Relaxed structures: I41/amd TbAsO4(100) on P-3m1 SrMg2N2(0001)

1 cell of TbAsO4(100) on 4 of SrMg2N2(0001), with [001] along [1-100]; the film is strained by +2.0% and −1.2% in the plane and +0.3% along its normal. The learned potential PET-MAD placed the film on the substrate, for up to three pairs of terminations. DFT then relaxed up to 6 Å on each side of the interface, with the rest of the substrate held and the rest of the film rigid, and the same atoms of each slab alone.

The interface (12 As, 24 Mg, 24 N, 48 O, 12 Sr and 12 Tb atoms), relaxed in r2SCAN+rVV10:
132
Lattice="0 6.24 0 -7.2053 0 0 0 0 53.76" pbc="T T F"
Mg -5.405 1.041 7.145
Mg -1.802 1.041 7.145
Mg -3.603 4.161 7.145
Mg -0.001 4.161 7.145
N -3.603 2.079 7.729
N 0 2.079 7.729
N -5.404 5.199 7.729
N -1.802 5.199 7.729
Sr -7.196 0.006 9.498
Sr -3.594 0.006 9.498
Sr -5.395 3.126 9.498
Sr -1.792 3.126 9.498
N -5.402 1.04 11.289
N -1.799 1.04 11.289
N -7.203 4.16 11.289
N -3.601 4.16 11.289
Mg -3.603 2.08 11.839
Mg 0 2.08 11.839
Mg -5.404 5.2 11.839
Mg -1.801 5.2 11.839
Mg -5.404 1.04 13.493
Mg -1.801 1.04 13.493
Mg -3.603 4.16 13.493
Mg 0 4.16 13.493
N -3.603 2.08 14.054
N 0 2.08 14.054
N -5.404 5.2 14.054
N -1.801 5.2 14.054
Sr -3.603 0 15.833
Sr 0 0 15.833
Sr -5.404 3.12 15.833
Sr -1.801 3.12 15.833
N -5.404 1.04 17.612
N -1.801 1.04 17.612
N -3.603 4.16 17.612
N 0 4.16 17.612
Mg -3.603 2.08 18.173
Mg 0 2.08 18.173
Mg -5.404 5.2 18.173
Mg -1.801 5.2 18.173
Mg -1.801 1.032 19.831
Mg -5.404 1.051 19.816
Mg -7.192 4.157 19.842
Mg -3.616 4.157 19.842
N -3.599 2.068 20.373
N -0.004 2.068 20.373
N -5.404 5.226 20.408
N -1.801 5.204 20.411
Sr -1.801 3.18 22.102
Sr -5.404 3.084 22.198
Sr -7.144 6.218 22.184
Sr -3.664 6.218 22.184
N -3.583 4.155 23.701
N -0.02 4.156 23.703
N -5.404 1.088 24.071
Mg -1.802 5.08 24.548
Mg -5.404 5.114 24.569
Mg -3.598 2.187 24.651
Mg -0.005 2.188 24.653
N -1.802 1.056 24.904
O -5.401 4.27 26.41
O -1.804 4.798 26.431
Tb -1.801 0.662 27.26
O -3.118 2.661 27.543
O -0.482 2.661 27.535
O -6.688 0.243 27.63
O -4.117 0.242 27.635
As -1.799 3.724 27.701
As -5.404 5.384 27.678
Tb -5.403 2.255 27.79
O -5.408 4.301 28.976
O -1.792 4.801 28.972
O -1.801 1.187 29.863
O -5.402 1.786 29.937
As -5.397 0.685 31.224
As -1.805 2.263 31.162
O -0.497 3.344 31.201
O -3.101 3.358 31.19
Tb -5.403 3.819 31.228
Tb -1.799 5.399 31.175
O -4.106 5.849 31.201
O -6.699 5.862 31.213
O -1.827 1.194 32.483
O -5.373 1.8 32.483
O -5.427 4.31 33.439
O -1.775 4.919 33.438
O -6.687 0.242 34.73
O -4.091 0.245 34.733
Tb -1.793 0.713 34.732
Tb -5.412 2.279 34.733
O -3.112 2.746 34.735
O -0.515 2.75 34.734
As -1.809 3.829 34.734
As -5.394 5.402 34.732
O -5.429 4.314 36.028
O -1.771 4.92 36.027
O -1.824 1.19 36.983
O -5.378 1.799 36.983
As -5.411 0.709 38.278
As -1.791 2.282 38.276
O -3.084 3.362 38.275
O -0.488 3.365 38.278
Tb -5.396 3.833 38.277
Tb -1.809 5.399 38.277
O -6.715 5.866 38.279
O -4.118 5.87 38.278
O -1.827 1.194 39.572
O -5.373 1.8 39.571
O -5.427 4.31 40.528
O -1.775 4.919 40.527
O -6.704 0.243 41.808
O -4.101 0.231 41.803
Tb -1.801 0.726 41.818
Tb -5.402 2.266 41.817
O -0.498 2.748 41.811
O -3.102 2.761 41.805
As -1.794 3.826 41.809
As -5.408 5.405 41.808
O -5.405 4.293 43.085
O -1.796 4.94 43.084
O -1.801 1.259 44.038
O -5.402 1.729 44.037
Tb -5.404 3.756 45.266
Tb -1.801 5.474 45.267
As -5.402 0.706 45.419
As -1.801 2.284 45.419
O -3.073 3.422 45.422
O -0.527 3.421 45.422
O -6.676 5.809 45.422
O -4.13 5.808 45.424
O -1.8 1.111 46.597
O -5.402 1.88 46.597

The strained slab of I41/amd TbAsO4(100) alone (12 As, 48 O and 12 Tb atoms), relaxed in r2SCAN+rVV10:
72
Lattice="0 6.24 0 -7.2053 0 0 0 0 33.6" pbc="T T F"
O -5.405 4.201 6.69
O -1.805 4.962 6.69
O -6.68 0.265 7.868
O -4.133 0.264 7.871
O -3.077 2.659 7.871
O -0.53 2.658 7.868
As -1.803 3.796 7.874
As -5.407 5.367 7.874
Tb -1.804 0.611 8.018
Tb -5.407 2.311 8.018
O -5.411 4.35 9.257
O -1.799 4.813 9.258
O -1.804 1.137 10.217
O -5.404 1.786 10.216
As -5.4 0.675 11.495
As -1.809 2.249 11.495
O -3.104 3.327 11.488
O -0.502 3.314 11.498
Tb -5.407 3.81 11.486
Tb -1.802 5.352 11.486
O -6.707 5.849 11.499
O -4.105 5.836 11.489
O -1.831 1.159 12.778
O -5.377 1.765 12.778
O -5.431 4.275 13.734
O -1.779 4.884 13.734
O -6.69 0.207 15.025
O -4.094 0.21 15.028
Tb -1.797 0.678 15.028
Tb -5.416 2.244 15.028
O -3.116 2.711 15.03
O -0.519 2.715 15.029
As -1.812 3.795 15.029
As -5.398 5.367 15.027
O -5.433 4.279 16.323
O -1.775 4.885 16.322
O -1.828 1.155 17.279
O -5.382 1.764 17.278
As -5.415 0.675 18.573
As -1.795 2.247 18.571
O -3.088 3.327 18.57
O -0.492 3.33 18.573
Tb -5.4 3.798 18.572
Tb -1.813 5.364 18.573
O -6.719 5.831 18.574
O -4.122 5.835 18.573
O -1.831 1.159 19.867
O -5.377 1.765 19.867
O -5.431 4.275 20.823
O -1.779 4.884 20.822
O -6.707 0.208 22.103
O -4.105 0.196 22.099
Tb -1.805 0.691 22.113
Tb -5.406 2.231 22.113
O -3.106 2.726 22.1
O -0.502 2.713 22.106
As -1.798 3.791 22.104
As -5.411 5.37 22.103
O -5.409 4.258 23.38
O -1.8 4.905 23.379
O -1.805 1.224 24.333
O -5.405 1.694 24.332
Tb -5.408 3.721 25.562
Tb -1.805 5.439 25.563
As -5.406 0.671 25.714
As -1.805 2.249 25.714
O -3.077 3.387 25.718
O -0.531 3.386 25.718
O -6.68 5.774 25.717
O -4.134 5.773 25.719
O -1.804 1.076 26.893
O -5.406 1.845 26.892
